Relaxed structures: amorphous W60Zr40

A learned potential made each cell by melting and quenching, and DFT then relaxed it at 0 K.

A cell of the glass, with its volume free (W60Zr40), relaxed in r2SCAN:
100
Lattice="12.39 0 0 0 12.39 0 0 0 12.39" pbc="T T T"
Zr 6.298 3.259 0.127
W 5.361 7.81 0.069
Zr 12.287 2.06 0.245
W 0.996 11.934 0.155
Zr 10.099 4.598 0.318
W 10.712 11.748 0.538
W 7.933 11.369 0.796
Zr 2.705 3.599 0.897
Zr 5.067 10.601 1.003
Zr 2.469 7.093 1.129
W 4.781 5.438 1.172
Zr 12.104 9.19 1.314
W 12.083 6.36 1.39
W 7.28 5.866 1.539
W 6.432 0.956 1.559
W 9.616 7.331 1.67
W 7.256 8.729 1.684
W 1.642 1.377 2.406
W 8.162 3.177 2.373
W 10.69 2.153 2.505
Zr 2.223 10.308 2.502
W 4.753 2.774 2.613
Zr 0.219 4.129 2.637
W 3.949 0.307 2.699
W 12.082 12.047 2.691
W 8.905 0.506 2.947
Zr 9.498 10.051 3.095
W 9.78 5.116 3.26
Zr 4.566 8.101 3.328
W 6.594 11.304 3.291
W 6.43 4.713 3.696
Zr 3.188 5.029 3.683
W 1.253 7.552 3.686
W 10.969 7.475 3.947
Zr 8.078 7.151 4.239
Zr 6.478 1.739 4.427
W 12.161 9.869 4.352
W 4.204 10.832 4.52
W 1.408 11.976 4.843
Zr 0.058 2.196 4.872
Zr 3.285 1.501 5.147
W 6.851 9.497 5.087
Zr 9.424 2.988 5.163
W 12.357 5.449 5.152
W 10.816 12.225 5.156
W 5.47 6.544 5.384
W 2.195 9.391 5.452
W 8.253 11.87 5.461
W 2.64 6.733 5.937
Zr 4.674 3.713 6.172
Zr 9.703 9.328 6.156
W 1.836 4.139 6.292
W 0.067 7.942 6.27
W 5.52 11.911 6.309
W 7.209 4.86 6.437
Zr 9.883 6.252 6.766
Zr 4.652 8.995 6.832
W 7.197 7.77 7.082
W 2.958 11.426 7.132
W 11.621 3.827 7.161
Zr 7.19 1.497 7.252
W 10.435 1.23 7.353
Zr 0.084 10.794 7.363
Zr 1.094 1.372 7.581
W 9.04 3.665 8.035
Zr 4.604 5.994 8.033
Zr 7.146 10.71 8.202
W 9.899 11.058 8.318
Zr 0.703 5.975 8.363
Zr 2.191 8.793 8.54
W 11.429 8.218 8.597
Zr 4.078 1.19 8.677
W 2.568 3.758 8.722
W 7.596 6.001 8.884
Zr 6.134 3.408 9.088
W 8.945 8.651 9.329
W 8.795 1.328 9.414
W 4.512 10.7 9.428
W 10.244 5.688 9.611
W 5.751 8.176 9.564
Zr 11.294 3.072 9.841
W 1.999 11.738 9.791
Zr 11.657 0.343 10.029
W 1.695 2.011 10.495
W 8.37 4.085 10.618
Zr 3.328 6.523 10.638
Zr 11.959 10.027 10.624
W 9.035 11.371 10.683
Zr 6.401 0.367 10.827
W 3.911 3.572 10.858
W 5.826 5.528 10.989
W 0.939 7.636 11.023
W 6.845 9.752 11.235
Zr 0.738 4.889 11.345
Zr 8.1 7.031 11.544
W 10.931 7.329 11.513
Zr 2.816 9.617 11.654
Zr 3.665 0.751 12.197
Zr 9.104 1.618 12.279
W 9.447 9.389 12.366

A cell of the glass, with its volume free (W60Zr40), relaxed in r2SCAN:
100
Lattice="12.4024 0 0 0 12.4024 0 0 0 12.4024" pbc="T T T"
Zr 8.124 8.412 0.19
W 11.035 11.975 0.179
W 1.247 0.169 0.376
W 4.892 7.283 0.384
W 0.384 9.913 0.411
W 11.045 7.646 0.643
Zr 4.021 0.635 0.68
W 5.925 4.916 0.695
Zr 5.222 10.078 0.8
Zr 6.798 1.847 1.125
W 8.766 5.711 1.188
W 11.807 2.061 1.447
Zr 2.307 8.019 1.481
Zr 2.138 4.865 1.633
W 4.229 3.222 1.728
W 10.277 9.908 1.656
W 9.357 3.301 2.022
Zr 11.684 5.516 2.23
W 6.68 7.191 2.185
Zr 9.351 0.328 2.466
W 2.024 1.723 2.49
Zr 2.506 10.947 2.633
W 6.666 11.867 2.679
W 8.004 9.71 2.934
W 9.558 7.488 3
Zr 12.129 11.933 3.03
W 0.152 8.643 3.143
Zr 4.27 6.33 3.357
Zr 6.485 4.075 3.493
Zr 5.257 9.626 3.616
Zr 4.583 0.829 3.879
W 1.434 6.147 3.991
W 9.487 4.869 4.09
Zr -0.001 3.193 4.152
W 7.401 1.567 4.345
W 2.614 8.575 4.441
W 7.301 6.723 4.633
W 9.801 2.251 4.704
Zr 3.167 3.519 4.746
Zr 10.585 9.627 4.746
W 1.786 0.569 4.818
W 11.452 6.361 5.014
Zr 8.643 11.82 5.259
W 0.845 10.377 5.489
W 11.592 0.432 5.675
W 3.524 10.866 5.667
Zr 5.112 8.128 5.927
W 5.359 5.138 6.022
W 7.896 4.176 6.148
W 3.018 6.275 6.138
Zr 7.847 9.211 6.224
W 5.782 2.502 6.254
W 0.676 7.793 6.349
W 5.94 11.931 6.317
W 9.336 6.564 6.397
W 0.893 4.944 6.572
W 3.656 0.976 6.782
Zr 10.788 3.806 6.846
W 1.308 2.294 6.864
W 10.673 8.518 7.335
W 2.893 8.829 7.427
Zr 8.53 1.607 7.592
W 7.041 6.582 7.553
W 1.467 11.87 7.551
Zr 10.687 11.051 7.825
Zr 3.531 3.756 8.008
W 4.529 6.465 8.347
Zr 11.787 1.282 8.353
W 5.868 8.814 8.46
W 6.388 3.923 8.609
W 5.576 1.232 8.655
Zr 11.338 6.357 8.742
W 1.915 6.506 8.738
W 8.708 4.99 8.766
Zr 4.088 11.011 8.763
Zr 7.554 11.269 8.916
W 8.656 8.051 9.096
Zr 0.781 9.248 9.07
Zr 0.654 3.93 9.409
Zr 2.555 1.144 9.766
W 10.068 3.108 9.822
W 9.917 0.231 10.111
W 0.353 11.596 10.236
W 7.565 1.583 10.394
Zr 3.548 8.315 10.479
Zr 6.553 6.439 10.585
W 6.121 9.624 10.786
Zr 10.448 9.593 10.762
W 9.583 6.446 10.945
W 5.411 12.25 10.921
Zr 3.48 5.338 10.981
W 12.082 1.685 11.097
Zr 5.111 2.937 11.094
Zr 0.745 6.868 11.37
W 2.659 10.779 11.621
W 8.029 4.028 11.651
Zr 11.24 4.381 12.066
Zr 1.877 2.954 12.206
W 9.514 1.83 12.28
Zr 8.062 11.538 12.254

A cell of the glass, with its volume free (W60Zr40), relaxed in r2SCAN:
100
Lattice="12.4274 0 0 0 12.4274 0 0 0 12.4274" pbc="T T T"
Zr 2.373 11.436 0.158
Zr 10.986 8.531 0.34
Zr 0.227 1.326 0.439
W 3.182 5.922 0.639
Zr 6.333 9.908 0.656
W 8.929 4.372 0.823
Zr 6.062 4.748 1.649
W 9.158 10.263 1.581
W 12.131 11.004 1.554
Zr 8.242 7.284 1.69
W 3.429 3.601 1.753
W 10.115 0.358 1.865
Zr 1.346 7.972 1.929
Zr 0.901 4.443 1.994
W 11.066 6.016 2.002
Zr 5.42 0.023 2.095
W 4.756 7.518 2.195
Zr 7.772 2.128 2.283
W 10.689 3.067 2.261
Zr 3.529 10.119 2.52
Zr 2.435 0.893 2.583
W 11.097 8.887 3.03
W 7.798 11.753 3.166
W 6.164 9.434 3.326
W 12.248 1.468 3.537
W 8.745 4.603 3.48
W 3.402 5.417 3.511
Zr 4.815 2.614 3.953
W 8.596 9.151 4.065
Zr 10.46 11.563 4.222
Zr 6.612 6.413 4.313
Zr 1.035 10.455 4.292
W 9.901 6.892 4.355
W 11.488 4.779 4.533
W 0.316 7.201 4.472
Zr 1.859 3.242 4.71
Zr 3.396 7.882 4.714
Zr 4.906 11.497 4.854
W 6.834 0.928 5.08
Zr 9.623 2.04 5.051
Zr 2.43 0.595 5.567
W 7.092 3.533 5.561
W 12.095 0.866 5.949
W 6.011 8.892 5.857
W 4.545 4.714 5.958
Zr 10.951 9.498 6.006
W 9.072 5.058 6.254
W 3.16 10.169 6.367
Zr 7.999 10.887 6.397
Zr 1.699 5.628 6.468
W 8.558 7.806 6.472
W 11.934 3.39 6.641
W 1.282 8.573 6.802
W 6.456 6.203 7.001
Zr 4.771 1.942 7.074
Zr 11.331 6.778 7.11
W 7.654 1.093 7.541
Zr 0.982 11.642 7.588
Zr 4.054 7.797 7.799
Zr 1.836 2.822 7.941
W 9.6 3.096 7.921
Zr 5.233 11.164 7.957
Zr 10.303 12.117 8.018
W 7.001 8.719 8.353
W 3.884 5.059 8.594
W 9.573 9.293 8.609
Zr 6.878 3.767 8.702
W 12.133 9.618 8.792
W 8.908 6.27 8.943
W 1.284 7.078 9.043
Zr 11.912 4.856 9.325
Zr 2.629 9.842 9.476
W 6.031 6.56 9.587
W 7.72 11.187 9.56
Zr 2.889 0.532 9.813
W 6.076 0.928 9.821
Zr 11.722 1.828 9.811
W 4.266 2.821 9.767
W 8.753 1.278 9.889
W 11.162 7.665 10.05
W 5.306 9.127 10.342
W 9.399 3.856 10.442
W 0.495 11.627 10.521
W 3.35 6.918 10.571
Zr 8.237 8.455 11.078
Zr 1.972 3.835 11.226
Zr 10.3 11.32 11.269
W 5.02 11.534 11.265
W 4.898 4.645 11.37
W 7.492 5.502 11.429
W 0.85 9.086 11.412
W 7.099 2.763 11.68
W 10.118 6.115 11.723
W 0.583 6.414 11.886
W 11.588 3.954 12.168
W 5.658 7.174 12.244
W 9.754 1.875 12.289
W 7.635 0.099 12.355
Zr 4.519 1.722 12.425
W 3.396 8.731 12.356

A cell of the glass, with its volume free (W60Zr40), relaxed in r2SCAN:
100
Lattice="12.391 0 0 0 12.391 0 0 0 12.391" pbc="T T T"
Zr 2.527 10.737 0.092
Zr 1.358 1.481 0.287
Zr 6.6 7.765 0.319
W 12.072 4.178 0.566
Zr 9.964 6.672 0.879
W 5.226 10.104 1.026
Zr 9.829 11.832 0.974
W 10.92 1.954 1.098
W 3.237 7.657 1.214
W 2.575 4.289 1.279
W 7.437 4.79 1.27
Zr 6.96 0.133 1.502
W 11.173 9.326 1.523
Zr 5.151 2.87 1.577
Zr 0.433 11.848 2.143
Zr 8.288 9.388 2.22
Zr 3.663 0.282 2.321
W 8.454 2.303 2.312
Zr 0.532 6.258 2.272
W 5.083 5.646 2.42
W 1.018 8.99 2.581
Zr 10.158 4.437 2.856
Zr 0.806 2.886 3.021
W 7.842 6.551 3.127
W 5.628 8.162 3.06
W 3.329 9.972 3.102
W 11.011 1.043 3.552
W 5.936 10.731 3.615
W 2.756 5.003 3.784
W 10.426 7.281 3.805
W 3.047 7.483 3.832
W 6.204 1.032 3.877
W 7.119 3.903 3.942
Zr 10.768 10.064 4.339
Zr 8.597 12.075 4.319
Zr 4.167 2.711 4.362
W 1.118 10.971 4.682
W 5.595 5.979 4.884
W 1.387 1.139 4.992
W 0.417 8.037 4.988
W 3.795 11.735 5.059
Zr 9.744 2.726 5.323
Zr 12.139 5.087 5.284
Zr 7.804 8.462 5.284
W 8.989 5.633 5.438
W 4.82 8.798 5.639
W 11.318 0.056 5.991
W 6.445 11.237 6.096
Zr 6.979 1.641 6.299
W 2.211 3.399 6.307
Zr 2.81 6.354 6.332
W 2.348 9.401 6.36
W 4.897 3.969 6.775
Zr 10.778 7.526 6.809
W 4.351 1.091 6.927
W 7.553 4.199 7.072
W 12.232 9.948 7.081
W 5.675 6.63 7.325
Zr 1.734 12.345 7.32
Zr 9.255 10.479 7.354
Zr 12.135 2.261 7.625
W 4.267 10.787 7.637
W 10.33 4.61 7.662
W 0.672 4.819 7.876
W 6.476 9.142 7.887
Zr 9.2 1.303 8.181
Zr 8.385 6.777 8.301
W 3.776 8.245 8.366
W 2.8 2.483 8.622
Zr 0.962 7.458 8.703
W 11.605 11.909 8.724
Zr 6.809 11.757 9.028
Zr 6.011 2.167 9.138
Zr 3.411 5.338 9.065
W 6.152 4.762 9.41
W 3.819 0.069 9.542
W 11.122 9.238 9.463
Zr 1.795 10.22 9.514
W 8.697 3.801 9.658
W 5.879 7.273 9.914
W 8.023 9.014 9.993
W 1.251 0.699 10.091
Zr 10.835 6.144 10.201
W 9.53 11.4 10.271
Zr 0.729 3.606 10.35
W 5.04 9.943 10.394
Zr 10.952 1.655 10.691
W 3.429 8.063 11.037
W 8.237 1.067 11.214
Zr 3.711 2.803 11.208
W 7.977 5.901 11.151
W 12.091 11.286 11.525
Zr 1.71 5.935 11.627
W 6.831 3.153 11.703
Zr 5.221 0.271 11.778
W 9.798 9.103 11.839
Zr 0.428 8.469 11.867
W 7.422 10.679 11.862
Zr 4.865 5.432 12.021
W 9.493 3.851 12.226

A cell of the glass, with its volume free (W60Zr40), relaxed in r2SCAN:
100
Lattice="12.4034 0 0 0 12.4034 0 0 0 12.4034" pbc="T T T"
W 2.518 10.494 0.005
W 9.358 4.924 0.104
W 5 1.795 0.162
W 11.795 3.765 0.519
W 7.123 5.944 0.495
W 9.268 7.985 0.572
W 4.826 4.369 0.681
Zr 10.427 11.509 0.715
W 0.953 5.975 0.852
Zr 12.238 9.081 0.851
Zr 2.12 2.84 1.162
W 4.824 6.959 1.178
W 0.84 12.19 1.183
W 2.49 8.073 1.434
W 7.263 3.235 1.523
W 3.512 0.089 1.603
W 7.719 10.533 1.568
W 10.94 6.261 1.728
Zr 4.824 9.806 1.935
W 6.13 0.193 2.087
W 8.549 1.126 2.331
W 11.482 1.474 2.322
W 7.112 7.957 2.499
W 9.954 3.519 2.687
W 2.058 10.362 2.869
W 0.236 4.507 3.027
W 5.823 5.235 3.036
Zr 8.563 5.801 3.017
Zr 2.91 5.513 3.147
W 9.753 8.757 3.082
Zr 4.568 2.46 3.177
Zr 0.241 7.619 3.334
W 12.023 10.812 3.283
W 9.582 11.474 3.48
Zr 1.677 0.812 3.781
Zr 7.018 10.064 4.301
Zr 4.899 7.652 4.399
Zr 4.208 11.718 4.51
W 6.903 0.491 4.635
Zr 7.21 3.25 4.622
W 10.68 5.98 4.749
W 2.286 8.5 4.748
W 11.509 3.139 4.811
W 9.453 1.541 4.906
Zr 2.092 3.42 5.343
Zr 11.864 0.254 5.541
W 4.677 4.582 5.467
W 6.973 6.06 5.539
W 0.589 6.017 5.602
W 8.915 7.803 5.562
Zr 11.423 9.138 5.632
W 1.627 10.858 5.954
W 4.893 1.889 6.159
Zr 9.073 11.287 6.295
W 2.948 6.393 6.353
Zr 9.157 4.296 6.73
W 6.938 9.09 6.846
Zr 3.962 9.375 6.778
W 7.536 1.424 6.996
W 5.844 11.599 7.036
W 3.239 0.156 7.202
Zr 12.091 3.956 7.341
W 5.228 6.742 7.448
W 10.278 1.404 7.486
Zr 1.149 8.279 7.658
Zr 6.313 3.967 7.992
Zr 10.631 6.863 7.95
Zr 3.263 3.224 8.068
W 7.729 6.775 8.099
Zr 11.969 10.761 8.091
W 9.072 9.345 8.364
Zr 0.728 1.153 8.589
Zr 1.567 5.56 8.808
W 7.686 11.721 8.83
W 3.461 7.528 9.18
Zr 5.364 1.177 9.318
W 8.32 2.194 9.346
Zr 2.86 10.662 9.342
Zr 6.025 9.135 9.381
Zr 11.062 3.3 9.918
W 8.575 4.839 9.895
Zr 10.299 0.04 9.972
Zr 10.928 9.098 10.425
Zr 5.677 6.121 10.469
W 8.544 7.406 10.504
W 3.972 3.523 10.71
Zr 1.343 8.244 10.821
W 1.29 3.822 10.893
W 0.357 11.318 10.978
Zr 2.677 0.874 11.075
Zr 11.485 6.185 11.058
W 6.755 3.339 11.186
Zr 8.382 10.323 11.19
W 4.084 8.611 11.546
W 2.967 5.848 11.705
Zr 5.351 11.382 11.702
W 7.489 0.702 11.85
W 12.308 1.407 11.76
W 6.606 8.579 12.23
Zr 9.587 2.122 12.258

A cell of the glass, with its volume free (W60Zr40), relaxed in r2SCAN:
100
Lattice="12.3739 0 0 0 12.3739 0 0 0 12.3739" pbc="T T T"
W 7.037 1.815 0.207
W 9.774 2.381 0.218
Zr 10.337 5.277 0.19
Zr 4.887 8.464 0.364
Zr 4.167 1.275 0.837
Zr 0.325 2.867 0.811
Zr 12.1 7.751 0.939
Zr 3.04 4.161 1.073
W 8.998 11.928 1.072
Zr 7.637 7.204 1.186
W 7.892 4.28 1.396
W 5.319 5.773 1.394
W 2.624 6.858 1.488
W 9.502 9.151 1.664
W 2.222 9.319 1.875
W 6.982 9.988 1.95
W 4.388 10.861 2.115
Zr 1.637 0.241 2.286
W 6.5 0.173 2.376
W 10.999 0.971 2.405
Zr 11.742 10.5 2.467
W 8.448 1.89 2.66
Zr 5.669 3.155 2.723
W 10.422 3.644 2.697
W 0.558 5.12 2.774
Zr 9.802 6.27 3.108
W 2.723 2.872 3.373
Zr 4.629 8.107 3.425
W 3.581 5.38 3.605
W 0.218 2.652 3.908
Zr 9.055 11.5 3.925
Zr 7.983 8.394 3.953
Zr 4.291 0.626 4.131
W 6.507 5.783 4.051
Zr 1.54 7.412 4.499
Zr 2.169 10.574 4.515
W 8.163 3.973 4.622
W 12.053 0.029 4.666
W 6.928 1.502 4.846
Zr 5.77 10.684 4.842
Zr 11.089 8.655 5.019
W 11.482 5.013 5.061
Zr 9.966 1.914 5.291
W 2.19 1.381 5.484
Zr 4.86 3.459 5.631
Zr 1.843 4.563 5.858
W 4.194 6.24 6.029
W 6.222 7.851 6.055
Zr 9.196 6.486 6.159
W 3.64 8.82 6.367
Zr 8.425 9.508 6.421
W 0.175 2.361 6.712
W 10.543 11.123 6.701
Zr 7.863 12.233 6.762
Zr 0.836 9.485 7.144
W 3.225 11.395 7.065
W 0.477 12.238 7.125
W 5.1 0.892 7.195
W 12.075 6.692 7.163
Zr 6.927 5.433 7.389
Zr 7.361 2.68 7.544
Zr 10.534 4.049 7.676
Zr 5.827 10.254 7.862
W 2.276 6.984 7.972
W 2.775 1.718 8.183
W 10.458 8.537 8.222
W 4.968 7.333 8.461
Zr 10.007 1.173 8.586
Zr 4.495 4.278 8.62
W 7.692 7.982 8.642
Zr 1.25 4.559 8.829
W 9.354 5.955 9.148
W 3.098 9.306 9.165
W 8.598 10.568 9.243
W 0.375 1.745 9.33
W 6.954 0.49 9.363
W 11.287 11.119 9.373
W 1.514 11.472 9.414
W 4.218 11.865 9.607
W 0.029 8.783 9.862
W 11.837 6.251 10.086
W 5.041 1.903 10.285
W 5.522 9.23 10.281
Zr 8.103 3.444 10.441
W 11.337 3.528 10.612
Zr 6.803 6.324 10.726
Zr 2.525 3.201 10.819
W 9.78 7.74 10.916
W 9.018 0.217 11.002
Zr 3.727 6.121 10.951
W 2.378 0.607 11.27
W 2.008 8.063 11.44
W 7.852 9.378 11.547
Zr 11.714 0.479 11.801
W 10.418 10.095 11.754
W 5.489 3.895 11.93
Zr 6.172 11.537 11.926
W 0.995 5.455 12.008
W 3.386 10.757 11.968
Zr 0.726 10.495 12.106
